Relaxed structures from a DFT study of cleavage through a sheet of W on Cu sites in the (111) plane of Cu (Fm-3m); 4.52 W per nm² or 1 per 4 primitive cells of the plane, neutral cell, cut between atomic planes 2.06 Å apart

They can include metastable forms, forms that only their symmetry keeps from distorting, and reference structures, such as a clean host or a free molecule. Many lattices were held, and may come from another functional. Learned potentials proposed many of the starting structures, and made any amorphous part.

A slab (27 Cu and 1 W atoms), relaxed in r2SCAN with the first 4 atoms held:
28
Lattice="5.0534 0 0 2.5267 4.3764 0 0 0 24.9" pbc="T T F"
Cu 1.263 0.728 12.439
Cu 3.79 0.728 12.439
Cu 2.527 2.916 12.439
Cu 5.053 2.916 12.439
Cu 1.263 0.728 6.295
Cu 3.79 0.729 6.296
Cu 2.527 2.916 6.296
Cu 5.052 2.916 6.296
Cu 2.526 1.457 8.338
Cu 5.053 1.457 8.338
Cu 3.79 3.646 8.338
Cu 6.317 3.645 8.335
Cu 1.263 2.188 10.385
Cu 3.79 2.187 10.382
Cu 2.525 4.374 10.385
Cu 5.055 4.374 10.385
Cu 2.531 1.46 14.499
Cu 5.049 1.46 14.499
Cu 3.79 3.641 14.499
Cu 6.317 3.645 14.499
Cu 1.263 2.185 16.561
Cu 3.79 2.187 16.577
Cu 2.528 4.376 16.561
Cu 5.052 4.376 16.561
W 1.263 0.728 18.679
Cu 3.79 0.714 18.665
Cu 2.514 2.923 18.665
Cu 5.066 2.923 18.665

A slab (27 Cu and 1 W atoms, net moment 2.1 μB), relaxed in r2SCAN with the first 4 atoms held:
28
Lattice="5.0534 0 0 2.5267 4.3764 0 0 0 24.9" pbc="T T F"
Cu 1.263 0.728 12.439
Cu 3.79 0.728 12.439
Cu 2.527 2.916 12.439
Cu 5.053 2.916 12.439
Cu 1.263 0.728 6.293
Cu 3.79 0.728 6.293
Cu 2.527 2.916 6.293
Cu 5.053 2.916 6.293
Cu 2.526 1.457 8.336
Cu 5.053 1.457 8.336
Cu 3.79 3.646 8.336
Cu 6.317 3.645 8.333
Cu 1.263 2.188 10.384
Cu 3.79 2.187 10.382
Cu 2.525 4.374 10.384
Cu 5.055 4.374 10.384
Cu 2.53 1.459 14.501
Cu 5.05 1.459 14.501
Cu 3.79 3.642 14.501
Cu 6.317 3.645 14.503
Cu 0.003 0.001 16.565
Cu 2.523 0.001 16.565
Cu 1.263 2.182 16.565
Cu 3.79 2.187 16.575
W 1.263 0.728 18.725
Cu 3.79 0.718 18.658
Cu 2.518 2.921 18.658
Cu 5.062 2.921 18.658

A periodic cell of the crystal with a sheet of the guest (Cu27W), relaxed in r2SCAN with its height free:
{"group": "R-3m", "cell": {"a": 5.053, "c": 43.81}, "sites": [["Cu", "6c", 0, 0, 0.1429], ["Cu", "6c", 0, 0, 0.2855], ["Cu", "6c", 0, 0, 0.4297], ["Cu", "9e", 0, 0.5, 0], ["Cu", "18h", 0.0006, 0.5003, 0.8569], ["Cu", "18h", 0.0012, 0.5006, 0.4291], ["Cu", "18h", 0.0024, 0.5012, 0.2845], ["W", "3a", 0, 0, 0]]}

A periodic cell of the crystal with a sheet of the guest (Cu27W, net moment 1.3 μB), relaxed in r2SCAN with its height free:
{"group": "R-3m", "cell": {"a": 5.053, "c": 43.795}, "sites": [["Cu", "6c", 0, 0, 0.1429], ["Cu", "6c", 0, 0, 0.2855], ["Cu", "6c", 0, 0, 0.4297], ["Cu", "9e", 0, 0.5, 0], ["Cu", "18h", 0.0007, 0.5004, 0.8569], ["Cu", "18h", 0.0013, 0.5006, 0.4291], ["Cu", "18h", 0.0023, 0.5012, 0.2845], ["W", "3a", 0, 0, 0]]}
